Relaxed structures: Cmcm BaPdS2(110) on R-3m GeSb2Te4(0001)

4 cells of BaPdS2(110) on 9 of GeSb2Te4(0001), with [1-14] along [1-210]; the film is strained by +1.1% and −1.3% in the plane and +0.1% along its normal. The learned potential PET-MAD placed the film on the substrate, for up to three pairs of terminations. DFT then relaxed up to 6 Å on each side of the interface, with the rest of the substrate held and the rest of the film rigid, and the same atoms of each slab alone.

The interface (32 Ba, 18 Ge, 32 Pd, 64 S, 36 Sb and 72 Te atoms), relaxed in r2SCAN+rVV10:
254
Lattice="12.7795 0 0 -6.3898 11.0674 0 0 0 64" pbc="T T F"
Te 0.002 2.46 7.684
Te 4.262 2.46 7.684
Te 8.522 2.46 7.684
Te -2.128 6.149 7.684
Te 2.132 6.149 7.684
Te 6.392 6.149 7.684
Te -4.258 9.838 7.684
Te 0.002 9.838 7.684
Te 4.262 9.838 7.684
Sb 2.136 1.232 9.383
Sb 6.395 1.232 9.383
Sb 10.655 1.232 9.383
Sb 0.006 4.921 9.383
Sb 4.265 4.921 9.383
Sb 8.525 4.921 9.383
Sb -2.124 8.61 9.383
Sb 2.136 8.61 9.383
Sb 6.395 8.61 9.383
Te 0.001 0.002 11.393
Te 4.261 0.002 11.393
Te 8.521 0.002 11.393
Te -2.129 3.692 11.393
Te 2.131 3.692 11.393
Te 6.391 3.692 11.393
Te -4.258 7.381 11.393
Te 0.001 7.381 11.393
Te 4.261 7.381 11.393
Ge 0 2.459 13.05
Ge 4.26 2.459 13.05
Ge 8.52 2.459 13.05
Ge -2.13 6.149 13.05
Ge 2.13 6.149 13.05
Ge 6.39 6.149 13.05
Ge -4.26 9.838 13.05
Ge 0 9.838 13.05
Ge 4.26 9.838 13.05
Te 2.13 1.23 14.738
Te 6.39 1.23 14.738
Te 10.65 1.23 14.738
Te 0 4.919 14.738
Te 4.26 4.919 14.738
Te 8.52 4.919 14.738
Te -2.13 8.608 14.738
Te 2.13 8.608 14.738
Te 6.39 8.608 14.738
Sb 0 0 16.747
Sb 4.26 0 16.747
Sb 8.52 0 16.747
Sb -2.13 3.689 16.747
Sb 2.13 3.689 16.747
Sb 6.39 3.689 16.747
Sb -4.26 7.378 16.747
Sb 0 7.378 16.747
Sb 4.26 7.378 16.747
Te 0 2.459 18.447
Te 4.26 2.459 18.447
Te 8.52 2.459 18.447
Te -2.13 6.149 18.447
Te 2.13 6.149 18.447
Te 6.39 6.149 18.447
Te -4.26 9.838 18.447
Te 0 9.838 18.447
Te 4.26 9.838 18.447
Te 2.13 1.23 21.402
Te 6.39 1.23 21.402
Te 10.65 1.23 21.402
Te 0 4.919 21.402
Te 4.26 4.919 21.402
Te 8.52 4.919 21.402
Te -2.13 8.608 21.402
Te 2.13 8.608 21.402
Te 6.39 8.608 21.402
Sb 0 0 23.102
Sb 4.26 0 23.102
Sb 8.52 0 23.102
Sb -2.13 3.689 23.102
Sb 2.13 3.689 23.102
Sb 6.39 3.689 23.102
Sb -4.26 7.378 23.102
Sb 0 7.378 23.102
Sb 4.26 7.378 23.102
Te 0 2.459 25.111
Te 4.26 2.459 25.111
Te 8.52 2.459 25.111
Te -2.13 6.149 25.111
Te 2.13 6.149 25.111
Te 6.39 6.149 25.111
Te -4.26 9.838 25.111
Te 0 9.838 25.111
Te 4.26 9.838 25.111
Ge 2.13 1.23 26.8
Ge 6.39 1.23 26.8
Ge 10.65 1.23 26.8
Ge 0 4.919 26.8
Ge 4.26 4.919 26.8
Ge 8.52 4.919 26.8
Ge -2.13 8.608 26.8
Ge 2.13 8.608 26.8
Ge 6.39 8.608 26.8
Te 0.008 0 28.492
Te -2.118 3.67 28.475
Te 2.123 3.69 28.507
Te 6.38 3.696 28.478
Te -4.263 7.391 28.505
Te 0.034 7.362 28.459
Te 4.258 7.383 28.501
Te -2.141 11.062 28.502
Te 2.153 11.06 28.483
Sb 8.597 2.419 30.415
Sb -2.158 6.186 30.413
Sb -0.042 9.839 30.42
Sb 0 2.458 30.527
Sb 4.227 2.502 30.5
Sb 2.161 6.136 30.542
Sb 6.347 6.145 30.504
Sb -4.258 9.834 30.472
Sb 4.242 9.847 30.527
Te 6.409 1.213 32.096
Te 8.551 4.913 32.094
Te -2.117 8.592 32.141
Te 2.143 1.242 32.237
Te 10.619 1.245 32.233
Te -0.015 4.935 32.195
Te 2.109 8.62 32.197
Te 6.394 8.587 32.238
Te 4.284 4.905 32.264
S 12.102 0.478 35.295
S 7.245 3.274 35.304
S 2.47 6.04 35.285
Ba 0.856 3.2 35.387
Ba 4.056 8.736 35.384
S -2.355 8.817 35.388
Ba 5.614 0.434 35.484
Ba 8.812 5.979 35.484
S 10.613 3.519 36.299
S 5.81 6.296 36.325
S 1.018 9.061 36.34
S 2.627 0.765 36.389
Pd 10.925 1.304 37.139
Pd 8.535 2.691 37.156
Pd 6.123 4.082 37.173
Pd 3.735 5.456 37.156
Pd 1.337 6.843 37.162
Pd -1.051 8.223 37.214
Pd -5.843 10.989 37.197
Pd -3.461 9.62 37.252
S 6.47 1.887 38.026
S 1.663 4.632 37.988
S 4.846 10.171 37.993
S -3.12 7.406 38.063
S 9.778 2.059 39.104
S 4.958 4.841 39.128
S 0.206 7.586 39.144
Ba 3.338 2.033 39.226
Ba -1.428 4.783 39.196
Ba 6.527 7.566 39.212
Ba 1.763 10.321 39.203
S -4.643 10.384 39.188
Ba 11.901 0.239 40.909
Ba 7.109 3.006 40.909
Ba 2.317 5.773 40.909
Ba -2.476 8.539 40.909
S 5.499 0.213 41.009
S 0.707 2.98 41.009
S 8.694 5.747 41.009
S 3.901 8.514 41.009
S 8.79 0.401 42.144
S 3.998 3.168 42.144
S -0.794 5.935 42.144
S 7.193 8.702 42.144
Pd 4.317 0.931 42.931
Pd 1.917 2.31 42.926
Pd -0.475 3.698 42.931
Pd -2.875 5.077 42.926
Pd 7.512 6.465 42.931
Pd 5.112 7.844 42.926
Pd 2.72 9.232 42.931
Pd 0.32 10.611 42.926
S -0.164 1.459 43.714
S 7.823 4.226 43.714
S 3.03 6.992 43.714
S -1.762 9.759 43.714
S 3.13 1.647 44.849
S -1.662 4.414 44.849
S 6.325 7.181 44.849
S 1.533 9.948 44.849
Ba 9.507 1.619 44.948
Ba 4.715 4.386 44.948
Ba -0.077 7.153 44.948
Ba -4.87 9.92 44.948
Ba 0.479 2.59 46.638
Ba 8.466 5.357 46.638
Ba 3.674 8.123 46.638
Ba -1.118 10.89 46.638
S 6.856 2.564 46.738
S 2.064 5.331 46.738
S -2.729 8.098 46.738
S 5.259 10.865 46.738
S 10.148 2.752 47.873
S 5.355 5.519 47.873
S 0.563 8.286 47.873
S -4.229 11.053 47.873
Pd 10.467 0.515 48.66
Pd 8.067 1.894 48.655
Pd 5.674 3.282 48.66
Pd 3.275 4.661 48.655
Pd 0.882 6.049 48.66
Pd -1.518 7.428 48.655
Pd -3.91 8.816 48.66
Pd 6.47 10.194 48.655
S 5.985 1.043 49.443
S 1.193 3.81 49.443
S -3.599 6.577 49.443
S 4.388 9.343 49.443
S 9.28 1.231 50.578
S 4.488 3.998 50.578
S -0.305 6.765 50.578
S -5.097 9.532 50.578
Ba 2.877 1.204 50.677
Ba -1.915 3.97 50.677
Ba 6.072 6.737 50.677
Ba 1.28 9.504 50.677
Ba 6.657 2.216 52.336
Ba 1.865 4.983 52.336
Ba -2.928 7.75 52.336
Ba 5.059 10.516 52.336
S 0.242 2.179 52.454
S 8.229 4.946 52.454
S 3.437 7.713 52.454
S -1.355 10.479 52.454
S 3.549 2.376 53.565
S -1.244 5.143 53.565
S 6.743 7.909 53.565
S 1.951 10.676 53.565
Pd 3.889 0.182 54.419
Pd 1.479 1.563 54.414
Pd -0.903 2.949 54.419
Pd 9.466 4.33 54.414
Pd 7.084 5.716 54.419
Pd 4.674 7.096 54.414
Pd 2.291 8.482 54.419
Pd -0.119 9.863 54.414
S 12.166 0.706 55.238
S 7.374 3.473 55.238
S 2.582 6.24 55.238
S -2.211 9.007 55.238
Ba 9.181 1.064 56.092
Ba 4.389 3.831 56.092
Ba -0.404 6.598 56.092
Ba -5.196 9.364 56.092
S 2.758 1.008 56.309
S -2.034 3.775 56.309
S 5.953 6.542 56.309
S 1.161 9.309 56.309

The strained slab of Cmcm BaPdS2(110) alone (32 Ba, 32 Pd and 64 S atoms), relaxed in r2SCAN+rVV10:
128
Lattice="12.7795 0 0 -6.3898 11.0674 0 0 0 34.56" pbc="T T F"
S 12.039 0.472 6.777
S 7.246 3.24 6.777
S 2.455 6.006 6.777
S -2.338 8.773 6.778
Ba 5.615 0.412 7.001
Ba 0.823 3.178 7.001
Ba 8.81 5.945 7.001
Ba 4.018 8.712 7.001
S 2.622 0.762 7.82
S 10.609 3.528 7.819
S 5.817 6.296 7.821
S 1.024 9.062 7.82
Pd 10.911 1.296 8.651
Pd 8.524 2.673 8.651
Pd 6.119 4.063 8.652
Pd 3.732 5.44 8.651
Pd 1.326 6.829 8.652
Pd -1.06 8.207 8.651
Pd -3.466 9.597 8.652
Pd -5.852 10.973 8.651
S 6.458 1.874 9.516
S 1.666 4.64 9.516
S -3.126 7.407 9.516
S 4.861 10.174 9.516
S 9.758 2.055 10.6
S 4.966 4.822 10.601
S 0.174 7.588 10.601
S -4.619 10.356 10.601
Ba 3.346 2.017 10.721
Ba -1.446 4.784 10.721
Ba 6.541 7.551 10.721
Ba 1.749 10.317 10.721
Ba 11.913 0.255 12.398
Ba 7.12 3.022 12.398
Ba 2.328 5.788 12.398
Ba -2.464 8.555 12.398
S 5.51 0.229 12.498
S 0.718 2.996 12.498
S 8.705 5.763 12.498
S 3.913 8.53 12.498
S 8.802 0.417 13.633
S 4.01 3.184 13.633
S -0.783 5.951 13.633
S 7.204 8.718 13.633
Pd 4.329 0.947 14.42
Pd 1.929 2.326 14.415
Pd -0.464 3.714 14.42
Pd -2.863 5.093 14.415
Pd 7.523 6.481 14.42
Pd 5.124 7.86 14.415
Pd 2.731 9.248 14.42
Pd 0.331 10.626 14.415
S -0.153 1.475 15.203
S 7.834 4.242 15.203
S 3.042 7.008 15.203
S -1.75 9.775 15.203
S 3.142 1.663 16.338
S -1.651 4.43 16.338
S 6.337 7.197 16.338
S 1.544 9.964 16.338
Ba 9.519 1.635 16.437
Ba 4.726 4.402 16.437
Ba -0.066 7.169 16.437
Ba -4.858 9.936 16.437
Ba 0.491 2.606 18.127
Ba 8.478 5.372 18.127
Ba 3.685 8.139 18.127
Ba -1.107 10.906 18.127
S 6.868 2.58 18.227
S 2.075 5.347 18.227
S -2.717 8.114 18.227
S 5.27 10.881 18.227
S 2.172 0.001 19.362
S 10.159 2.768 19.362
S 5.367 5.535 19.362
S 0.574 8.302 19.362
Pd 10.478 0.531 20.149
Pd 8.078 1.91 20.144
Pd 5.686 3.298 20.149
Pd 3.286 4.677 20.144
Pd 0.894 6.065 20.149
Pd -1.506 7.444 20.144
Pd -3.899 8.832 20.149
Pd 6.481 10.21 20.144
S 5.997 1.059 20.932
S 1.204 3.826 20.932
S -3.588 6.592 20.932
S 4.399 9.359 20.932
S 9.291 1.247 22.067
S 4.499 4.014 22.067
S -0.293 6.781 22.067
S -5.085 9.548 22.067
Ba 2.889 1.219 22.166
Ba -1.904 3.986 22.166
Ba 6.084 6.753 22.166
Ba 1.291 9.52 22.166
Ba 6.668 2.232 23.825
Ba 1.876 4.999 23.825
Ba -2.916 7.765 23.825
Ba 5.071 10.532 23.825
S 0.254 2.195 23.943
S 8.241 4.962 23.943
S 3.448 7.729 23.943
S -1.344 10.495 23.943
S 3.56 2.392 25.054
S -1.232 5.158 25.054
S 6.755 7.925 25.054
S 1.962 10.692 25.054
Pd 3.9 0.198 25.908
Pd 1.49 1.578 25.903
Pd -0.892 2.965 25.908
Pd 9.477 4.345 25.903
Pd 7.095 5.731 25.908
Pd 4.685 7.112 25.903
Pd 2.303 8.498 25.908
Pd -0.107 9.879 25.903
S 12.178 0.722 26.727
S 7.385 3.489 26.727
S 2.593 6.256 26.727
S -2.199 9.023 26.727
Ba 9.193 1.08 27.582
Ba 4.4 3.847 27.582
Ba -0.392 6.613 27.582
Ba -5.184 9.38 27.582
S 2.77 1.024 27.798
S -2.022 3.791 27.798
S 5.965 6.558 27.798
S 1.172 9.325 27.798
